Relaxed structures from a DFT study of Pt on W's site at the 1/2⟨111⟩ edge dislocation in W (Im-3m)

They can include metastable forms and reference structures, such as a clean host or a free molecule. Learned potentials proposed many of the starting structures, and made any amorphous part.

The defect in the dipole's cell (PtW608), relaxed in PBEsol with the first 428 atoms held:
609
Lattice="39.8148 0 0 0.4843 31.2347 -2.5757 0 0 7.7272" pbc="T T T"
W 19.298 15.622 -1.289
W 0.711 15.689 -1.291
W 3.355 15.82 -1.294
W 16.659 15.759 -1.286
W 6.01 15.929 -1.294
W 14.012 15.882 -1.284
W 8.679 15.984 -1.291
W 11.351 15.967 -1.287
W 3.272 20.339 -1.292
W 16.762 20.297 -1.286
W 5.967 20.417 -1.292
W 11.377 20.444 -1.288
W 14.076 20.389 -1.286
W 8.672 20.455 -1.29
W 3.152 24.807 -1.289
W 16.925 24.777 -1.291
W 5.909 24.88 -1.291
W 8.663 24.918 -1.29
W 11.415 24.911 -1.289
W 14.168 24.861 -1.289
W 19.92 29.047 -1.291
W 40.011 29.091 -1.287
W 3.028 29.21 -1.289
W 17.08 29.177 -1.29
W 5.849 29.31 -1.29
W 14.257 29.289 -1.29
W 8.653 29.368 -1.291
W 11.45 29.361 -1.29
W 5.374 9.097 -0.057
W 7.901 9.272 -0.063
W 0.574 0.068 -0.001
W 17.627 0.074 -0.002
W 3.426 0.197 -0.001
W 14.772 0.211 -0.003
W 6.273 0.311 -0.003
W 11.928 0.324 0
W 9.102 0.365 -0.002
W 26.237 4.12 -0.001
W 29.012 4.095 0
W 31.789 4.123 0.001
W 23.455 4.192 0
W 34.573 4.195 0
W 20.657 4.295 0.002
W 37.372 4.295 -0.003
W 0.37 4.408 -0.006
W 17.84 4.415 0.005
W 3.21 4.536 -0.01
W 14.991 4.553 0.006
W 6.105 4.687 -0.01
W 12.079 4.715 -0.001
W 9.093 4.819 0
W 23.569 8.638 -0.002
W 26.292 8.576 -0.002
W 29.019 8.553 -0.001
W 31.748 8.574 0.001
W 34.474 8.634 0.002
W 20.855 8.729 0.001
W 37.193 8.722 -0.002
W 18.154 8.838 0.008
W 39.901 8.827 -0.008
W 2.76 8.949 -0.023
W 15.489 8.968 0.026
W 10.375 9.293 0.041
W 37.052 13.234 0.002
W 21.007 13.252 -0.003
W 18.364 13.384 -0.001
W 39.701 13.363 0
W 2.523 13.502 -0.004
W 15.731 13.528 0.002
W 5.157 13.643 -0.005
W 7.801 13.742 -0.004
W 13.098 13.666 0.002
W 10.452 13.753 0
W 18.472 17.949 0.001
W 2.43 18.047 -0.005
W 5.097 18.148 -0.005
W 15.82 18.071 0.002
W 7.779 18.21 -0.003
W 10.468 18.217 0
W 13.151 18.166 0.002
W 18.644 22.481 -0.005
W 2.308 22.552 -0.002
W 5.031 22.632 -0.004
W 15.933 22.578 -0.001
W 7.758 22.681 -0.003
W 10.486 22.687 -0.001
W 13.212 22.651 0
W 18.875 26.91 -0.005
W 2.158 26.983 0
W 16.072 27.02 -0.002
W 4.952 27.076 -0.002
W 7.733 27.134 -0.003
W 10.508 27.145 -0.002
W 13.285 27.104 -0.001
W 21.919 31.124 0
W 36.119 31.087 -0.002
W 38.972 31.217 -0.001
W 12.895 9.13 0.063
W 7.845 6.914 1.249
W 25.276 1.925 1.288
W 28.078 1.872 1.288
W 30.875 1.887 1.288
W 22.458 2.027 1.288
W 33.685 1.962 1.288
W 36.509 2.071 1.286
W 19.623 2.152 1.289
W 39.346 2.193 1.285
W 2.385 2.325 1.284
W 16.77 2.29 1.288
W 13.895 2.44 1.286
W 5.261 2.468 1.286
W 8.141 2.579 1.282
W 11.014 2.568 1.288
W 28.098 6.325 1.287
W 30.85 6.332 1.288
W 22.591 6.436 1.289
W 25.346 6.362 1.287
W 33.605 6.383 1.288
W 19.829 6.534 1.292
W 36.365 6.465 1.286
W 17.058 6.646 1.3
W 39.13 6.564 1.281
W 2.091 6.674 1.271
W 4.908 6.789 1.259
W 14.248 6.765 1.31
W 11.331 6.902 1.325
W 25.418 10.831 1.284
W 28.12 10.79 1.286
W 30.826 10.796 1.288
W 33.528 10.847 1.29
W 22.728 10.913 1.284
W 36.219 10.936 1.29
W 20.054 11.022 1.287
W 38.894 11.047 1.287
W 17.401 11.149 1.293
W 1.731 11.175 1.279
W 4.355 11.326 1.27
W 14.775 11.3 1.302
W 6.958 11.479 1.267
W 9.565 11.543 1.288
W 12.173 11.461 1.306
W 20.178 15.576 1.285
W 1.592 15.734 1.284
W 17.539 15.714 1.289
W 14.896 15.844 1.292
W 4.239 15.86 1.281
W 12.24 15.945 1.29
W 6.899 15.955 1.283
W 9.57 15.986 1.287
W 1.483 20.271 1.284
W 17.653 20.261 1.288
W 4.169 20.369 1.283
W 6.868 20.435 1.285
W 12.278 20.431 1.289
W 14.973 20.361 1.29
W 9.574 20.457 1.287
W 1.309 24.746 1.289
W 17.845 24.745 1.283
W 4.072 24.835 1.286
W 15.086 24.836 1.286
W 6.828 24.898 1.285
W 9.58 24.921 1.286
W 12.332 24.899 1.287
W 20.871 29.001 1.285
W 1.141 29.131 1.288
W 18.025 29.135 1.285
W 3.97 29.246 1.286
W 6.786 29.336 1.285
W 12.383 29.343 1.285
W 15.196 29.255 1.286
W 9.586 29.374 1.285
W 3.644 8.994 2.544
W 6.228 9.16 2.504
W 8.746 9.3 2.54
W 18.579 0.028 2.575
W 1.525 0.112 2.575
W 4.377 0.238 2.574
W 15.724 0.166 2.573
W 7.218 0.338 2.571
W 12.874 0.291 2.574
W 10.042 0.362 2.574
W 27.163 4.106 2.575
W 29.937 4.099 2.576
W 32.716 4.143 2.576
W 24.384 4.164 2.575
W 35.505 4.226 2.575
W 21.591 4.258 2.577
W 38.308 4.331 2.572
W 1.313 4.449 2.568
W 18.781 4.373 2.579
W 15.946 4.505 2.583
W 4.167 4.583 2.566
W 7.089 4.737 2.574
W 13.058 4.661 2.581
W 10.076 4.81 2.566
W 24.476 8.614 2.573
W 27.2 8.563 2.574
W 29.928 8.555 2.576
W 32.656 8.59 2.577
W 21.758 8.696 2.575
W 35.381 8.661 2.577
W 19.052 8.8 2.581
W 38.098 8.755 2.572
W 0.982 8.865 2.564
W 16.375 8.921 2.593
W 13.754 9.07 2.625
W 11.222 9.255 2.642
W 21.891 13.211 2.572
W 19.244 13.339 2.574
W 37.936 13.276 2.577
W 0.766 13.408 2.574
W 16.608 13.479 2.577
W 3.401 13.55 2.571
W 13.976 13.623 2.578
W 6.037 13.683 2.571
W 11.336 13.732 2.577
W 8.685 13.758 2.573
W 19.353 17.905 2.576
W 0.66 17.966 2.572
W 16.705 18.033 2.577
W 3.317 18.084 2.57
W 14.043 18.138 2.578
W 5.99 18.174 2.571
W 8.675 18.219 2.573
W 11.364 18.205 2.576
W 16.838 22.548 2.574
W 3.215 22.581 2.572
W 14.12 22.63 2.576
W 5.939 22.653 2.572
W 8.667 22.688 2.573
W 11.395 22.68 2.575
W 19.814 26.871 2.57
W 40.102 26.911 2.577
W 3.09 27.016 2.574
W 17.005 26.986 2.572
W 5.88 27.1 2.573
W 8.658 27.144 2.573
W 11.433 27.137 2.574
W 14.212 27.08 2.574
W 22.871 31.078 2.576
W 37.07 31.13 2.574
W 20.015 31.216 2.575
W 3.022 6.712 3.841
W 5.87 6.835 3.829
W 5.223 11.382 3.842
W 7.826 11.514 3.846
W 26.212 1.9 3.864
W 29.01 1.869 3.864
W 31.81 1.906 3.864
W 23.399 1.989 3.863
W 34.625 1.996 3.863
W 20.57 2.109 3.864
W 37.454 2.111 3.861
W 0.48 2.236 3.86
W 17.724 2.243 3.864
W 3.342 2.372 3.86
W 14.856 2.39 3.862
W 6.223 2.512 3.862
W 11.973 2.532 3.86
W 9.099 2.584 3.859
W 26.263 6.345 3.862
W 29.015 6.322 3.863
W 31.768 6.345 3.864
W 23.51 6.408 3.863
W 34.524 6.407 3.863
W 20.75 6.499 3.866
W 37.286 6.497 3.86
W 0.238 6.599 3.854
W 17.984 6.607 3.872
W 15.193 6.724 3.884
W 8.96 6.919 3.85
W 12.319 6.864 3.899
W 26.318 10.813 3.861
W 29.022 10.786 3.862
W 31.728 10.808 3.864
W 23.624 10.882 3.859
W 34.427 10.874 3.866
W 20.943 10.983 3.861
W 37.113 10.971 3.865
W 18.283 11.105 3.866
W 39.78 11.088 3.86
W 2.609 11.222 3.852
W 15.648 11.246 3.874
W 13.041 11.413 3.883
W 10.437 11.53 3.874
W 39.646 15.643 3.862
W 18.419 15.668 3.863
W 2.473 15.778 3.858
W 15.778 15.802 3.867
W 5.124 15.897 3.857
W 13.127 15.916 3.867
W 7.788 15.974 3.86
W 10.46 15.981 3.864
W 18.542 20.222 3.863
W 2.377 20.306 3.859
W 15.868 20.331 3.865
W 5.068 20.395 3.859
W 7.77 20.447 3.861
W 13.178 20.412 3.865
W 10.476 20.453 3.863
W 18.767 24.71 3.857
W 2.231 24.778 3.863
W 16.005 24.808 3.861
W 4.99 24.859 3.861
W 7.746 24.911 3.861
W 10.498 24.919 3.862
W 13.25 24.882 3.862
W 39.063 29.049 3.864
W 18.971 29.092 3.86
W 2.086 29.171 3.863
W 16.137 29.217 3.861
W 4.91 29.28 3.861
W 13.319 29.319 3.861
W 7.72 29.356 3.861
W 10.518 29.371 3.861
W 16.676 0.12 5.149
W 5.325 0.277 5.149
W 13.822 0.253 5.149
W 8.161 0.356 5.148
W 36.438 4.259 5.149
W 39.246 4.369 5.146
W 2.259 4.491 5.142
W 5.133 4.634 5.141
W 11.078 4.768 5.137
W 25.384 8.593 5.149
W 39.001 8.79 5.146
W 1.873 8.905 5.135
W 4.513 9.043 5.108
W 7.064 9.223 5.073
W 22.777 13.173 5.147
W 20.125 13.295 5.148
W 1.645 13.455 5.149
W 4.278 13.598 5.146
W 6.918 13.717 5.147
W 1.544 18.008 5.147
W 4.206 18.118 5.146
W 6.884 18.195 5.147
W 17.742 22.515 5.148
W 4.122 22.608 5.147
W 6.848 22.669 5.148
W 17.939 26.949 5.147
W 6.806 27.119 5.148
W 9.583 27.148 5.149
W 15.141 27.052 5.149
W 39.438 0.025 5.15
W 2.475 0.155 5.151
W 10.984 0.347 5.151
W 25.311 4.14 5.151
W 28.088 4.098 5.151
W 30.863 4.108 5.152
W 22.524 4.224 5.152
W 33.644 4.167 5.151
W 19.72 4.334 5.154
W 16.896 4.459 5.158
W 14.028 4.606 5.156
W 8.095 4.783 5.159
W 28.11 8.556 5.15
W 30.838 8.562 5.152
W 33.565 8.611 5.153
W 22.663 8.666 5.15
W 36.287 8.69 5.151
W 19.952 8.763 5.154
W 17.263 8.878 5.163
W 14.616 9.017 5.187
W 12.057 9.2 5.225
W 9.556 9.3 5.156
W 38.819 13.319 5.152
W 17.486 13.431 5.151
W 14.854 13.577 5.154
W 12.218 13.703 5.154
W 9.568 13.762 5.15
W 17.589 17.992 5.153
W 14.932 18.106 5.154
W 9.572 18.221 5.15
W 12.259 18.189 5.153
W 1.403 22.52 5.151
W 15.027 22.606 5.151
W 9.577 22.69 5.15
W 12.304 22.668 5.151
W 1.223 26.947 5.152
W 4.022 27.047 5.15
W 12.358 27.123 5.15
W 23.822 31.034 5.152
W 20.968 31.17 5.151
W 38.021 31.173 5.15
W 27.145 1.883 6.44
W 29.943 1.875 6.44
W 32.746 1.932 6.439
W 24.338 1.955 6.439
W 35.567 2.032 6.438
W 21.515 2.067 6.44
W 18.675 2.197 6.44
W 38.399 2.151 6.436
W 1.431 2.28 6.436
W 15.814 2.339 6.439
W 4.301 2.42 6.437
W 12.933 2.49 6.436
W 7.182 2.55 6.436
W 10.057 2.582 6.439
W 27.181 6.332 6.438
W 29.933 6.325 6.439
W 24.428 6.383 6.439
W 32.686 6.362 6.44
W 35.444 6.435 6.438
W 21.671 6.467 6.441
W 38.208 6.53 6.435
W 1.163 6.636 6.426
W 18.907 6.569 6.446
W 3.961 6.749 6.413
W 6.849 6.882 6.393
W 27.219 10.799 6.437
W 29.924 10.788 6.439
W 32.629 10.825 6.441
W 21.835 10.947 6.436
W 24.52 10.855 6.435
W 35.324 10.903 6.442
W 38.005 11.008 6.439
W 0.849 11.131 6.433
W 19.167 11.063 6.44
W 16.523 11.196 6.447
W 3.483 11.273 6.424
W 6.089 11.435 6.417
W 8.694 11.537 6.429
W 16.128 6.685 6.456
W 13.293 6.811 6.466
W 10.273 6.922 6.451
W 13.906 11.357 6.457
W 11.304 11.501 6.455
W 29.916 19.694 -1.286
W 27.311 19.768 -1.318
W 32.52 19.803 -1.258
W 24.709 19.906 -1.313
W 35.124 19.962 -1.268
W 22.084 20.054 -1.299
W 37.753 20.109 -1.281
W 0.594 20.233 -1.289
W 19.433 20.182 -1.291
W 28.219 24.308 -1.34
W 25.277 24.447 -1.322
W 34.625 24.49 -1.258
W 22.459 24.56 -1.31
W 37.431 24.607 -1.272
W 0.388 24.714 -1.284
W 19.686 24.673 -1.297
W 28.533 28.651 -1.293
W 31.396 28.67 -1.282
W 25.653 28.766 -1.288
W 34.277 28.808 -1.287
W 22.773 28.911 -1.291
W 37.157 28.961 -1.286
W 31.718 24.328 -1.236
W 29.083 21.94 -0.068
W 26.581 22.076 -0.089
W 29.023 13.024 -0.002
W 31.712 13.046 0.002
W 23.665 13.141 -0.005
W 26.337 13.058 -0.005
W 34.39 13.123 0.004
W 29.031 17.489 -0.001
W 31.689 17.508 0
W 26.389 17.558 -0.005
W 34.324 17.64 0.007
W 23.751 17.679 -0.008
W 21.116 17.817 -0.003
W 36.957 17.782 0.004
W 39.595 17.921 -0.002
W 23.998 22.239 -0.039
W 36.733 22.335 0.02
W 21.34 22.367 -0.016
W 39.413 22.452 0.005
W 30.453 26.403 0.004
W 27.48 26.487 -0.004
W 33.438 26.591 0.01
W 24.544 26.656 -0.015
W 21.691 26.787 -0.011
W 36.328 26.75 0.01
W 39.162 26.874 0.004
W 27.611 30.896 -0.003
W 30.433 30.877 0.001
W 24.77 30.996 -0.001
W 33.263 30.956 0.003
W 31.555 22.001 0.146
W 34.099 22.19 0.054
W 26.234 24.413 1.239
W 25.471 15.336 1.28
W 28.136 15.265 1.284
W 30.808 15.267 1.289
W 33.476 15.34 1.293
W 22.821 15.448 1.282
W 36.125 15.462 1.292
W 38.767 15.596 1.288
W 28.187 19.739 1.279
W 30.793 19.703 1.286
W 25.576 19.857 1.26
W 33.391 19.85 1.32
W 22.961 20.008 1.272
W 35.999 20.014 1.302
W 20.319 20.14 1.282
W 38.638 20.152 1.292
W 29.31 24.259 1.273
W 32.732 24.386 1.338
W 23.39 24.524 1.262
W 35.573 24.532 1.311
W 20.609 24.636 1.276
W 38.359 24.645 1.298
W 29.486 28.644 1.286
W 26.612 28.721 1.287
W 32.354 28.708 1.292
W 23.729 28.864 1.284
W 35.241 28.863 1.289
W 38.111 29.005 1.29
W 27.399 22.047 2.464
W 24.863 22.192 2.525
W 27.231 13.041 2.572
W 29.919 13.024 2.575
W 24.554 13.109 2.571
W 32.606 13.067 2.579
W 35.28 13.156 2.579
W 27.265 17.52 2.568
W 29.917 17.481 2.575
W 24.627 17.634 2.567
W 32.567 17.553 2.582
W 35.202 17.685 2.583
W 21.995 17.772 2.571
W 37.834 17.831 2.578
Pt 29.917 21.889 2.591
W 34.982 22.244 2.616
W 22.231 22.326 2.555
W 19.546 22.442 2.568
W 37.623 22.377 2.589
W 0.502 22.487 2.578
W 28.476 26.43 2.581
W 31.456 26.452 2.574
W 25.509 26.607 2.56
W 22.638 26.745 2.564
W 34.411 26.651 2.588
W 37.277 26.793 2.584
W 28.553 30.88 2.574
W 31.373 30.895 2.579
W 25.72 30.957 2.574
W 34.211 30.996 2.577
W 32.434 22.091 2.685
W 26.44 19.806 3.827
W 23.835 19.959 3.845
W 27.175 24.358 3.81
W 24.322 24.488 3.834
W 21.53 24.599 3.848
W 26.357 15.305 3.857
W 29.027 15.258 3.861
W 31.699 15.284 3.866
W 23.703 15.408 3.858
W 34.36 15.378 3.871
W 21.059 15.533 3.86
W 37.006 15.505 3.867
W 29.037 19.685 3.867
W 31.643 19.768 3.872
W 34.254 19.908 3.888
W 21.2 20.097 3.855
W 36.875 20.063 3.875
W 39.521 20.194 3.865
W 30.672 24.25 3.875
W 33.682 24.453 3.905
W 36.504 24.571 3.884
W 39.28 24.68 3.871
W 30.441 28.649 3.868
W 27.574 28.679 3.86
W 24.689 28.815 3.862
W 33.317 28.757 3.866
W 36.201 28.913 3.865
W 21.818 28.958 3.86
W 28.268 21.967 5.014
W 28.126 13.028 5.149
W 25.445 13.082 5.146
W 25.506 17.594 5.142
W 22.872 17.725 5.145
W 25.735 22.138 5.084
W 23.118 22.283 5.123
W 20.447 22.405 5.141
W 29.48 26.392 5.147
W 26.485 26.551 5.142
W 23.588 26.702 5.138
W 20.75 26.83 5.144
W 26.666 30.924 5.149
W 30.815 13.033 5.153
W 33.498 13.092 5.155
W 36.166 13.194 5.155
W 28.143 17.486 5.151
W 30.801 17.499 5.153
W 33.442 17.599 5.154
W 36.078 17.734 5.158
W 20.236 17.861 5.15
W 38.713 17.877 5.152
W 30.736 21.947 5.248
W 33.242 22.132 5.228
W 35.848 22.292 5.181
W 38.517 22.416 5.161
W 32.448 26.519 5.158
W 35.375 26.703 5.164
W 38.222 26.835 5.158
W 29.492 30.871 5.151
W 32.316 30.921 5.156
W 35.162 31.039 5.152
W 27.245 15.282 6.435
W 29.918 15.254 6.439
W 32.588 15.309 6.443
W 24.586 15.37 6.433
W 35.243 15.418 6.443
W 21.939 15.489 6.435
W 37.887 15.55 6.441
